Relaxed structures from a DFT study of W(CH) adsorbed on W(110)

They can include metastable forms and reference structures, such as a clean host or a free molecule. Learned potentials proposed many of the starting structures, and made any amorphous part.

A slab (CHW65), relaxed in rev-vdW-DF2 with the first 32 atoms held:
67
Lattice="10.9878 0 0 -3.6626 10.3594 0 0 0 22.5" pbc="T T F"
W 0 0 6
W 2.747 0 6
W 5.494 0 6
W 8.241 0 6
W -0.916 2.59 6
W 1.831 2.59 6
W 4.578 2.59 6
W 7.325 2.59 6
W -1.831 5.18 6
W 0.916 5.18 6
W 3.663 5.18 6
W 6.41 5.18 6
W -2.747 7.769 6
W 0 7.769 6
W 2.747 7.769 6
W 5.494 7.769 6
W 0.916 1.295 8.243
W 3.663 1.295 8.243
W 6.41 1.295 8.243
W 9.156 1.295 8.243
W 0 3.885 8.243
W 2.747 3.885 8.243
W 5.494 3.885 8.243
W 8.241 3.885 8.243
W -0.916 6.475 8.243
W 1.831 6.475 8.243
W 4.578 6.475 8.243
W 7.325 6.475 8.243
W -1.831 9.064 8.243
W 0.916 9.064 8.243
W 3.663 9.064 8.243
W 6.41 9.064 8.243
W 0.011 0.001 10.498
W 2.763 0.021 10.466
W 1.827 2.598 10.49
W 4.576 2.588 10.497
W 7.335 2.575 10.483
W 10.066 2.588 10.502
W 6.395 5.143 10.457
W 0.904 5.186 10.495
W 3.651 5.183 10.487
W 9.144 5.179 10.509
W -2.744 7.769 10.478
W 0.01 7.781 10.48
W 2.747 7.771 10.488
W 5.488 7.767 10.485
W 1.846 10.357 10.496
W 4.594 10.352 10.5
W 3.668 1.28 12.638
W 5.481 3.881 12.627
W 0.91 1.297 12.666
W 6.44 1.308 12.654
W 9.168 1.293 12.675
W 0.042 3.864 12.668
W 2.741 3.885 12.658
W 8.251 3.926 12.736
W -0.874 6.46 12.739
W 1.814 6.468 12.667
W 4.545 6.486 12.658
W 7.224 6.464 12.651
W -1.815 9.058 12.677
W 0.935 9.056 12.657
W 3.685 9.065 12.669
W 6.421 9.056 12.758
C 8.62 5.591 14.116
W 8.258 7.691 14.536
H 8.592 5.122 15.121

A slab (CHW65), relaxed in rev-vdW-DF2 with the first 32 atoms held:
67
Lattice="10.9878 0 0 -3.6626 10.3594 0 0 0 22.5" pbc="T T F"
W 0 0 6
W 2.747 0 6
W 5.494 0 6
W 8.241 0 6
W -0.916 2.59 6
W 1.831 2.59 6
W 4.578 2.59 6
W 7.325 2.59 6
W -1.831 5.18 6
W 0.916 5.18 6
W 3.663 5.18 6
W 6.41 5.18 6
W -2.747 7.769 6
W 0 7.769 6
W 2.747 7.769 6
W 5.494 7.769 6
W 0.916 1.295 8.243
W 3.663 1.295 8.243
W 6.41 1.295 8.243
W 9.156 1.295 8.243
W 0 3.885 8.243
W 2.747 3.885 8.243
W 5.494 3.885 8.243
W 8.241 3.885 8.243
W -0.916 6.475 8.243
W 1.831 6.475 8.243
W 4.578 6.475 8.243
W 7.325 6.475 8.243
W -1.831 9.064 8.243
W 0.916 9.064 8.243
W 3.663 9.064 8.243
W 6.41 9.064 8.243
W 0.892 5.157 10.448
W 0.008 0.006 10.496
W 2.751 0.003 10.491
W 8.244 0.005 10.485
W 1.839 2.585 10.497
W 4.574 2.592 10.502
W 7.32 2.585 10.497
W 10.067 2.583 10.497
W 3.637 5.174 10.487
W 6.416 5.172 10.48
W 9.149 5.18 10.488
W -2.737 7.771 10.482
W 0.007 7.768 10.498
W 2.762 7.78 10.497
W 5.516 7.799 10.456
W 1.842 10.355 10.508
W -0.004 3.892 12.633
W 4.688 6.479 12.634
W 6.421 9.057 12.635
W 0.925 1.31 12.658
W 3.667 1.316 12.672
W 6.402 1.288 12.662
W 9.141 1.26 12.657
W 2.763 3.908 12.718
W 5.507 3.873 12.688
W 8.236 3.87 12.663
W 1.757 6.426 12.694
W -0.962 6.477 12.664
W 7.366 6.466 12.668
W -1.818 9.074 12.66
W 0.896 9.083 12.716
W 3.658 9.011 12.766
C 2.149 8.112 14.187
W 3.3 6.476 14.618
H 1.623 8.411 15.124
